Relaxed structures: Fm-3m PbSe(100) on P42/mnm MnO2(100)

2 cells of PbSe(100) on 3 of MnO2(100), with [011] along [010]; the film is strained by +0.8% and −1.2% in the plane and +0.3% along its normal. The learned potential PET-MAD placed the film on the substrate, for up to three pairs of terminations. DFT then relaxed up to 6 Å on each side of the interface, with the rest of the substrate held and the rest of the film rigid, and the same atoms of each slab alone.

The interface (30 Mn, 60 O, 16 Pb and 16 Se atoms), relaxed in r2SCAN+rVV10:
122
Lattice="0 4.3807 0 -8.5874 0 0 0 0 60.48" pbc="T T F"
O -5.727 2.79 7.28
O -2.865 2.79 7.28
O -0.003 2.79 7.28
Mn -7.158 2.264 8.253
Mn -4.296 2.264 8.253
Mn -1.433 2.264 8.253
O -8.586 1.186 9.024
O -5.723 1.186 9.024
O -2.861 1.186 9.024
O -7.157 3.455 9.648
O -4.294 3.455 9.648
O -1.432 3.455 9.648
Mn -5.725 4.377 10.461
Mn -2.862 4.377 10.461
Mn 0 4.377 10.461
O -7.156 0.852 11.307
O -4.293 0.852 11.307
O -1.431 0.852 11.307
O -5.725 3.041 11.819
O -2.863 3.041 11.819
O 0 3.041 11.819
Mn -7.156 2.19 12.674
Mn -4.294 2.19 12.674
Mn -1.431 2.19 12.674
O -5.725 1.333 13.53
O -2.862 1.333 13.53
O 0 1.333 13.53
O -7.156 3.524 14.007
O -4.294 3.524 14.007
O -1.431 3.524 14.007
Mn -5.725 0 14.864
Mn -2.862 0 14.864
Mn 0 0 14.864
O -7.156 0.857 15.721
O -4.294 0.857 15.721
O -1.431 0.857 15.721
O -5.725 3.047 16.197
O -2.862 3.047 16.197
O 0 3.047 16.197
Mn -7.156 2.19 17.054
Mn -4.294 2.19 17.054
Mn -1.431 2.19 17.054
O -5.725 1.333 17.911
O -2.862 1.333 17.911
O 0 1.333 17.911
O -7.156 3.524 18.388
O -4.294 3.524 18.388
O -1.431 3.524 18.388
Mn -5.725 0 19.245
Mn -2.862 0 19.245
Mn 0 0 19.245
O -7.156 0.857 20.102
O -4.294 0.857 20.102
O -1.431 0.857 20.102
O -5.725 3.047 20.578
O -2.862 3.047 20.578
O 0 3.047 20.578
Mn -7.156 2.19 21.435
Mn -4.294 2.19 21.435
Mn -1.431 2.19 21.435
O -5.725 1.333 22.292
O -2.862 1.333 22.292
O 0 1.333 22.292
O -7.156 3.524 22.768
O -4.294 3.524 22.768
O -1.431 3.524 22.768
Mn -5.725 0 23.625
Mn -2.862 0 23.625
Mn 0 0 23.625
O -7.159 0.863 24.462
O -4.29 0.862 24.465
O -1.432 0.864 24.473
O -5.731 3.062 24.988
O -2.855 3.076 24.993
O -0.003 3.062 24.994
Mn -7.166 2.194 25.793
Mn -4.263 2.184 25.812
Mn -1.452 2.181 25.837
O -5.729 1.282 26.626
O -2.865 1.324 26.647
O -8.583 1.278 26.664
O -7.165 3.399 27.219
O -4.308 3.379 27.239
O -1.411 3.384 27.282
Mn -5.729 0.037 27.886
Mn -8.576 0.031 27.972
Mn -2.878 4.314 28.07
O -7.098 0.664 28.939
O -4.411 0.608 29.008
O -1.384 0.622 29.04
Pb -5.665 0.869 31.054
Pb -1.363 0.867 31.339
Se -7.871 3.027 31.525
Se -3.544 3.023 31.538
Pb -7.842 2.994 34.381
Pb -3.582 2.991 34.385
Se -5.713 0.777 34.471
Se -1.421 0.773 34.531
Pb -5.71 0.769 37.546
Pb -1.417 0.769 37.546
Se -7.857 2.959 37.546
Se -3.564 2.959 37.546
Se -5.71 0.769 40.627
Se -1.417 0.769 40.627
Pb -7.857 2.959 40.627
Pb -3.564 2.959 40.627
Pb -5.71 0.769 43.709
Pb -1.417 0.769 43.709
Se -7.857 2.959 43.709
Se -3.564 2.959 43.709
Se -5.71 0.769 46.79
Se -1.417 0.769 46.79
Pb -7.857 2.959 46.79
Pb -3.564 2.959 46.79
Pb -5.717 0.769 50.003
Pb -1.423 0.769 50.003
Se -7.864 2.955 49.985
Se -3.571 2.955 49.985
Se -5.707 0.761 52.902
Se -1.413 0.761 52.902
Pb -7.856 2.958 52.863
Pb -3.562 2.958 52.863

The strained slab of Fm-3m PbSe(100) alone (16 Pb and 16 Se atoms), relaxed in r2SCAN+rVV10:
32
Lattice="0 4.3807 0 -8.5874 0 0 0 0 34.56" pbc="T T F"
Se -7.853 2.939 6.547
Se -3.559 2.94 6.549
Pb -5.706 0.788 6.58
Pb -1.412 0.788 6.576
Pb -7.847 2.949 9.445
Pb -3.556 2.949 9.445
Se -5.7 0.753 9.461
Se -1.409 0.754 9.458
Pb -5.7 0.763 12.656
Pb -1.407 0.763 12.656
Se -7.847 2.953 12.656
Se -3.553 2.953 12.656
Se -5.7 0.763 15.737
Se -1.407 0.763 15.737
Pb -7.847 2.953 15.737
Pb -3.553 2.953 15.737
Pb -5.7 0.763 18.819
Pb -1.407 0.763 18.819
Se -7.847 2.953 18.819
Se -3.553 2.953 18.819
Se -5.7 0.763 21.9
Se -1.407 0.763 21.9
Pb -7.847 2.953 21.9
Pb -3.553 2.953 21.9
Pb -5.707 0.763 25.113
Pb -1.413 0.763 25.113
Se -7.854 2.95 25.096
Se -3.561 2.95 25.096
Se -5.697 0.755 28.013
Se -1.403 0.755 28.013
Pb -7.846 2.952 27.974
Pb -3.552 2.952 27.974
